Relaxed structures: Fm-3m SrCl2(111) on R-3m CsICl2(12-32)

7 cells of SrCl2(111) on 2 of CsICl2(12-32), with [1-21] along [2-201]; the film is strained by +0.9% and −4.2% in the plane and +2.4% along its normal. The learned potential PET-MAD placed the film on the substrate, for up to three pairs of terminations. DFT then relaxed up to 6 Å on each side of the interface, with the rest of the substrate held and the rest of the film rigid, and the same atoms of each slab alone.

The interface (110 Cl, 20 Cs, 20 I and 35 Sr atoms), relaxed in r2SCAN+rVV10:
185
Lattice="8.2779 0 0 3.3555 17.1558 0 0 0 53.76" pbc="T T F"
Cl 5.348 4.786 6.88
Cl 2.887 13.364 6.88
I 4.004 6.817 7.602
I 9.821 15.395 7.602
Cs 8.138 6.771 7.965
Cs 5.677 15.349 7.965
Cl 5.125 0.281 8.426
Cl 2.664 8.859 8.426
Cl 0.815 1.179 8.811
Cl 6.631 9.757 8.811
I 7.766 3.172 9.644
I 5.305 11.75 9.644
Cs 3.674 3.181 9.754
Cs 9.49 11.758 9.754
Cl 6.451 5.209 10.53
Cl 3.99 13.787 10.53
Cl 1.817 6.065 10.868
Cl 7.634 14.643 10.868
Cs 4.678 8.162 11.612
Cs 10.494 16.74 11.612
I 8.835 8.143 11.688
I 6.373 16.721 11.688
Cl 1.762 1.639 12.481
Cl 7.579 10.217 12.481
Cl 5.398 2.466 12.804
Cl 2.936 11.044 12.804
I 4.139 4.534 13.611
Cs 8.278 4.534 13.611
Cs 5.817 13.112 13.611
I 9.956 13.112 13.611
Cl 2.88 6.602 14.418
Cl 8.697 15.18 14.418
Cl 6.516 7.429 14.741
Cl 4.055 16.007 14.741
Cs 3.58 0.919 15.547
I 7.719 0.919 15.547
I 5.257 9.497 15.547
Cs 9.396 9.497 15.547
Cl 6.46 2.987 16.354
Cl 3.999 11.565 16.354
Cl 1.818 3.814 16.677
Cl 7.634 12.392 16.677
Cs 4.698 5.882 17.484
I 8.837 5.882 17.484
I 6.376 14.46 17.484
Cs 10.515 14.46 17.484
Cl 7.579 7.95 18.291
Cl 5.117 16.528 18.291
Cl 5.397 0.199 18.614
Cl 2.936 8.777 18.614
I 4.139 2.267 19.421
Cs 8.278 2.267 19.421
Cs 5.817 10.845 19.421
I 9.956 10.845 19.421
Cl 2.88 4.335 20.227
Cl 8.697 12.913 20.227
Cl 6.555 5.109 20.598
Cl 4.111 13.761 20.569
I 5.311 7.214 21.346
I 11.075 15.815 21.326
Cs 6.913 15.797 21.404
Cs 9.405 7.225 21.464
Cl 6.402 0.714 22.091
Cl 4.067 9.301 22.101
Cl 1.777 1.593 22.497
Cl 7.663 10.175 22.563
Cs 10.516 12.21 23.14
Cs 4.577 3.617 23.332
I 8.762 3.612 23.462
I 6.282 12.127 23.587
Cl 7.45 5.585 24.361
Cl 8.767 15.02 24.363
Cl 3.107 6.585 24.453
Cl 4.893 13.988 24.591
Cs 11.52 17.087 24.985
Cs 6.074 8.588 25.245
I 2.144 8.779 25.312
I 7.362 16.929 25.278
Cl 2.569 1.752 26.147
Cl 9.445 11.026 26.134
Cl 4.555 11.04 28.042
Cl 8.852 3.891 28.097
Cl 4.704 6.369 28.091
Cl 8.45 13.709 28.141
Cl 4.166 16.034 28.104
Cl 5.168 1.352 28.319
Cl 8.445 8.548 28.262
Sr 9.917 11.145 29.087
Sr 2.229 1.379 29.151
Sr 1.883 6.248 29.274
Sr 5.73 13.575 29.254
Sr 6.232 3.814 29.391
Sr 9.761 16.032 29.414
Sr 5.854 8.707 29.499
Cl 3.405 3.858 30.279
Cl 3.06 8.751 30.327
Cl 7.21 11.194 30.348
Cl 2.961 13.547 30.296
Cl 6.928 16.085 30.321
Cl 7.801 1.376 30.392
Cl 7.389 6.257 30.457
Cl 1.975 6.179 32.327
Cl 10.007 11.094 32.34
Cl 5.758 13.543 32.323
Cl 2.235 1.299 32.35
Cl 6.197 3.706 32.367
Cl 5.96 8.649 32.402
Cl 9.791 15.975 32.351
Sr 7.696 1.294 33.398
Sr 3.445 3.745 33.398
Sr 7.472 6.196 33.398
Sr 3.221 8.647 33.398
Sr 7.248 11.097 33.398
Sr 2.997 13.548 33.398
Sr 7.024 15.999 33.398
Cl 4.923 1.318 34.45
Cl 8.95 3.768 34.45
Cl 4.699 6.219 34.45
Cl 8.726 8.67 34.45
Cl 4.476 11.121 34.45
Cl 8.503 13.572 34.45
Cl 4.252 16.023 34.45
Cl 7.71 1.271 36.46
Cl 3.459 3.722 36.46
Cl 7.486 6.173 36.46
Cl 3.235 8.624 36.46
Cl 7.262 11.074 36.46
Cl 3.011 13.525 36.46
Cl 7.038 15.976 36.46
Sr 4.936 1.294 37.512
Sr 8.964 3.745 37.512
Sr 4.713 6.196 37.512
Sr 8.74 8.647 37.512
Sr 4.489 11.097 37.512
Sr 8.516 13.548 37.512
Sr 4.265 15.999 37.512
Cl 2.164 1.318 38.564
Cl 6.191 3.768 38.564
Cl 1.94 6.219 38.564
Cl 5.967 8.67 38.564
Cl 9.994 11.121 38.564
Cl 5.743 13.572 38.564
Cl 9.77 16.023 38.564
Cl 4.95 1.271 40.575
Cl 8.977 3.722 40.575
Cl 4.727 6.173 40.575
Cl 8.754 8.624 40.575
Cl 4.503 11.074 40.575
Cl 8.53 13.525 40.575
Cl 4.279 15.976 40.575
Sr 2.177 1.294 41.627
Sr 6.204 3.745 41.627
Sr 1.953 6.196 41.627
Sr 5.98 8.647 41.627
Sr 10.007 11.097 41.627
Sr 5.757 13.548 41.627
Sr 9.784 15.999 41.627
Cl 7.69 1.304 42.677
Cl 3.439 3.754 42.677
Cl 7.466 6.205 42.677
Cl 3.215 8.656 42.677
Cl 7.242 11.107 42.677
Cl 2.991 13.558 42.677
Cl 7.018 16.009 42.677
Cl 2.225 1.216 44.664
Cl 6.252 3.667 44.664
Cl 2.002 6.118 44.664
Cl 6.029 8.569 44.664
Cl 10.056 11.02 44.664
Cl 5.805 13.471 44.664
Cl 9.832 15.921 44.664
Sr 7.731 1.24 45.715
Sr 3.481 3.691 45.715
Sr 7.508 6.141 45.715
Sr 3.257 8.592 45.715
Sr 7.284 11.043 45.715
Sr 3.033 13.494 45.715
Sr 7.06 15.945 45.715
Cl 4.973 1.233 46.87
Cl 0.722 3.684 46.87
Cl 4.749 6.135 46.87
Cl 8.776 8.585 46.87
Cl 4.526 11.036 46.87
Cl 8.553 13.487 46.87
Cl 4.302 15.938 46.87

The strained slab of Fm-3m SrCl2(111) alone (70 Cl and 35 Sr atoms), relaxed in r2SCAN+rVV10:
105
Lattice="8.2779 0 0 3.3555 17.1558 0 0 0 32" pbc="T T F"
Cl 4.894 1.358 6.643
Cl 8.921 3.808 6.643
Cl 4.67 6.259 6.643
Cl 8.697 8.71 6.643
Cl 4.446 11.161 6.643
Cl 8.473 13.612 6.643
Cl 4.222 16.062 6.643
Sr 2.136 1.353 7.798
Sr 6.163 3.803 7.798
Sr 1.912 6.254 7.798
Sr 5.939 8.705 7.798
Sr 9.966 11.156 7.798
Sr 5.715 13.607 7.798
Sr 9.742 16.058 7.798
Cl 7.642 1.375 8.848
Cl 3.391 3.825 8.848
Cl 7.418 6.276 8.848
Cl 3.167 8.727 8.848
Cl 7.194 11.178 8.848
Cl 2.943 13.629 8.848
Cl 6.97 16.079 8.848
Cl 2.176 1.287 10.835
Cl 6.203 3.737 10.835
Cl 1.952 6.188 10.835
Cl 5.979 8.639 10.835
Cl 10.006 11.09 10.835
Cl 5.755 13.541 10.835
Cl 9.782 15.992 10.835
Sr 7.689 1.296 11.885
Sr 3.438 3.747 11.885
Sr 7.465 6.198 11.885
Sr 3.214 8.648 11.885
Sr 7.241 11.099 11.885
Sr 2.99 13.55 11.885
Sr 7.017 16.001 11.885
Cl 4.916 1.319 12.937
Cl 8.943 3.77 12.937
Cl 4.692 6.221 12.937
Cl 8.719 8.672 12.937
Cl 4.468 11.123 12.937
Cl 8.495 13.574 12.937
Cl 4.245 16.024 12.937
Cl 7.703 1.273 14.947
Cl 3.452 3.724 14.947
Cl 7.479 6.175 14.947
Cl 3.228 8.625 14.947
Cl 7.255 11.076 14.947
Cl 3.004 13.527 14.947
Cl 7.031 15.978 14.947
Sr 4.929 1.296 16
Sr 8.956 3.747 16
Sr 4.705 6.198 16
Sr 8.733 8.648 16
Sr 4.482 11.099 16
Sr 8.509 13.55 16
Sr 4.258 16.001 16
Cl 2.157 1.319 17.052
Cl 6.184 3.77 17.052
Cl 1.933 6.221 17.052
Cl 5.96 8.672 17.052
Cl 9.987 11.123 17.052
Cl 5.736 13.574 17.052
Cl 9.763 16.024 17.052
Cl 4.943 1.273 19.062
Cl 8.97 3.724 19.062
Cl 4.72 6.175 19.062
Cl 8.746 8.625 19.062
Cl 4.496 11.076 19.062
Cl 8.523 13.527 19.062
Cl 4.272 15.978 19.062
Sr 2.17 1.296 20.115
Sr 6.197 3.747 20.115
Sr 1.946 6.198 20.115
Sr 5.973 8.648 20.115
Sr 10 11.099 20.115
Sr 5.749 13.55 20.115
Sr 9.776 16.001 20.115
Cl 7.683 1.305 21.165
Cl 3.432 3.756 21.165
Cl 7.459 6.207 21.165
Cl 3.208 8.658 21.165
Cl 7.235 11.109 21.165
Cl 2.984 13.559 21.165
Cl 7.011 16.01 21.165
Cl 2.218 1.218 23.152
Cl 6.245 3.669 23.152
Cl 1.994 6.12 23.152
Cl 6.021 8.571 23.152
Cl 10.048 11.022 23.152
Cl 5.798 13.472 23.152
Cl 9.825 15.923 23.152
Sr 7.724 1.242 24.202
Sr 3.474 3.692 24.202
Sr 7.501 6.143 24.202
Sr 3.25 8.594 24.202
Sr 7.277 11.045 24.202
Sr 3.026 13.496 24.202
Sr 7.053 15.946 24.202
Cl 4.966 1.235 25.357
Cl 8.993 3.686 25.357
Cl 4.742 6.136 25.357
Cl 8.769 8.587 25.357
Cl 4.518 11.038 25.357
Cl 8.545 13.489 25.357
Cl 4.295 15.94 25.357
